Relaxed crystal structures

Ba(BrO3)2 (C2/c), relaxed in PBE:
{"group": "C2/c", "cell": {"a": 12.365, "b": 8.494, "c": 8.477, "beta": 128.32}, "sites": [["Ba", "4e", 0, 0.1591, 0.25], ["Br", "8f", 0.1925, 0.4866, 0.6927], ["O", "8f", 0.1036, 0.3462, 0.0894], ["O", "8f", 0.1402, 0.0408, 0.6453], ["O", "8f", 0.1896, 0.3987, 0.5111]]}

BaSiO3 (P212121), relaxed in PBE:
{"group": "P2_12_12_1", "cell": {"a": 4.623, "b": 5.662, "c": 12.658}, "sites": [["Ba", "4a", 0.2709, 0.185, 0.8579], ["Si", "4a", 0.6825, 0.3043, 0.4268], ["O", "4a", 0.8294, 0.2227, 0.5429], ["O", "4a", 0.7515, 0.1228, 0.3317], ["O", "4a", 0.7415, 0.5823, 0.4065]]}

BaSO4 (F-43m), relaxed in PBE:
{"group": "F-43m", "cell": {"a": 7.391}, "sites": [["Ba", "4b", 0.5, 0.5, 0.5], ["S", "4a", 0, 0, 0], ["O", "16e", 0.1168, 0.1168, 0.1168]]}

BaSO4 (I41/a), relaxed in PBE:
{"group": "I4_1/a", "origin": 2, "cell": {"a": 5.193, "c": 13.302}, "sites": [["Ba", "4b", 0, 0.25, 0.625], ["S", "4a", 0, 0.25, 0.125], ["O", "16f", 0.2365, 0.2187, 0.0619]]}

BaS2O7 (P21/m), relaxed in PBE:
{"group": "P2_1/m", "cell": {"a": 7.18, "b": 7.165, "c": 8.022, "beta": 109.14}, "sites": [["Ba", "2e", 0.2059, 0.25, 0.1676], ["S", "2e", 0.6855, 0.25, 0.9853], ["S", "2e", 0.6947, 0.25, 0.6218], ["O", "2e", 0.5219, 0.25, 0.0536], ["O", "2e", 0.5272, 0.25, 0.4597], ["O", "2e", 0.5706, 0.25, 0.7722], ["O", "4f", 0.1888, 0.5788, 0.3428], ["O", "4f", 0.1895, 0.5815, 0.9729]]}

BaSO4 (Cmcm), relaxed in PBE:
{"group": "Cmcm", "cell": {"a": 7.708, "b": 6.937, "c": 7.865}, "sites": [["Ba", "4c", 0, 0.6753, 0.25], ["S", "4c", 0, 0.1757, 0.25], ["O", "8g", 0.1571, 0.0486, 0.25], ["O", "8f", 0, 0.3039, 0.0966]]}

BaSO4 (P21/m), relaxed in PBE:
{"group": "P2_1/m", "cell": {"a": 4.979, "b": 5.455, "c": 7.26, "beta": 111.68}, "sites": [["Ba", "2e", 0.3585, 0.25, 0.241], ["S", "2e", 0.1469, 0.25, 0.7253], ["O", "2e", 0.8714, 0.25, 0.5532], ["O", "2e", 0.4002, 0.25, 0.6596], ["O", "4f", 0.168, 0.0267, 0.852]]}
